Relaxed structures: C2/m As2Te3(201) on F-43m InP(110)

3 cells of As2Te3(201) on 6 of InP(110), with [010] along [001]; the film is strained by −2.4% and −3.1% in the plane and +2.9% along its normal. The learned potential PET-MAD placed the film on the substrate, for up to three pairs of terminations. DFT then relaxed up to 6 Å on each side of the interface, with the rest of the substrate held and the rest of the film rigid, and the same atoms of each slab alone.

The strained slab of C2/m As2Te3(201) alone (48 As and 72 Te atoms), relaxed in r2SCAN+rVV10:
120
Lattice="0 11.772 0 -12.4861 -5.886 0 0 0 35.84" pbc="T T F"
Te -8.796 -0.41 6.886
Te -8.796 3.513 6.886
Te -8.795 7.438 6.887
Te -12.286 -2.379 7.5
Te -12.287 1.544 7.501
Te -12.286 5.469 7.5
As -6.651 -0.409 8.328
As -6.651 3.515 8.328
As -6.65 7.439 8.329
Te -3.256 1.545 8.352
Te -3.258 5.468 8.351
Te -3.257 9.392 8.352
As -9.846 -2.372 8.728
As -9.847 1.551 8.727
As -9.846 5.474 8.728
As -0.458 1.55 9.388
As -0.461 5.473 9.388
As -0.459 9.398 9.388
Te -7.235 -2.369 10.075
Te -7.236 1.554 10.075
Te -7.235 5.478 10.075
As -3.669 -0.415 10.159
As -3.67 3.509 10.159
As -3.67 7.432 10.159
Te -10.509 -4.333 10.653
Te -10.512 -0.409 10.653
Te -10.511 3.514 10.654
Te -1.331 -0.419 11.365
Te -1.333 3.504 11.365
Te -1.332 7.429 11.365
Te -4.521 1.546 12.754
Te -4.521 5.47 12.754
Te -4.521 9.394 12.754
Te -7.817 -0.391 13.406
Te -7.817 3.533 13.406
Te -7.817 7.457 13.406
As -2.191 1.551 13.969
As -2.191 5.475 13.969
As -2.191 9.399 13.969
Te -11.273 -2.313 14.182
Te -11.273 1.611 14.182
Te -11.273 5.535 14.182
As -5.401 -0.388 14.706
As -5.401 3.536 14.706
As -5.401 7.46 14.706
As -8.496 -2.37 15.293
As -8.496 1.554 15.293
As -8.496 5.478 15.293
Te -2.622 -0.447 15.8
Te -2.622 3.477 15.8
Te -2.622 7.401 15.8
As -11.718 -4.305 16.001
As -11.718 -0.381 16.001
As -11.718 3.543 16.001
Te -6.088 -2.373 16.596
Te -6.088 1.551 16.596
Te -6.088 5.475 16.596
Te -9.403 -4.318 17.247
Te -9.403 -0.394 17.247
Te -9.403 3.53 17.247
Te -0.037 3.508 18.596
Te -0.037 7.432 18.596
Te -0.037 11.356 18.596
Te -3.333 1.571 19.248
Te -3.333 5.495 19.248
Te -3.333 9.419 19.248
As -10.193 -2.373 19.812
As -10.193 1.551 19.812
As -10.193 5.475 19.812
Te -6.789 -0.351 20.025
Te -6.789 3.573 20.025
Te -6.789 7.497 20.025
As -0.917 1.574 20.549
As -0.917 5.498 20.549
As -0.917 9.422 20.549
As -4.012 -0.408 21.136
As -4.012 3.516 21.136
As -4.012 7.44 21.136
Te -10.624 -4.371 21.642
Te -10.624 -0.447 21.642
Te -10.624 3.477 21.642
As -7.234 -2.343 21.843
As -7.234 1.581 21.843
As -7.234 5.505 21.843
Te -1.604 -0.411 22.439
Te -1.604 3.513 22.439
Te -1.604 7.437 22.439
Te -4.919 1.568 23.09
Te -4.919 5.492 23.09
Te -4.919 9.416 23.09
Te -8.032 -0.39 24.486
Te -8.032 3.534 24.486
Te -8.032 7.458 24.486
Te -11.345 -2.357 25.09
Te -11.345 1.567 25.09
Te -11.345 5.491 25.09
Te -2.319 1.567 25.741
Te -2.319 5.491 25.741
Te -2.319 9.415 25.741
As -5.731 -0.394 25.754
As -5.731 3.53 25.754
As -5.731 7.454 25.754
As -8.981 -2.355 26.411
As -8.981 1.569 26.411
As -8.981 5.493 26.411
As -12.077 -4.32 27.011
As -12.077 -0.396 27.011
As -12.077 3.528 27.011
As -2.806 -0.396 27.501
As -2.806 3.528 27.501
As -2.806 7.452 27.501
Te -6.122 -2.357 27.572
Te -6.122 1.567 27.572
Te -6.122 5.491 27.572
Te -9.682 -4.316 28.319
Te -9.682 -0.391 28.319
Te -9.682 3.533 28.319
Te -0.597 3.524 28.88
Te -0.597 7.448 28.88
Te -0.597 11.372 28.88
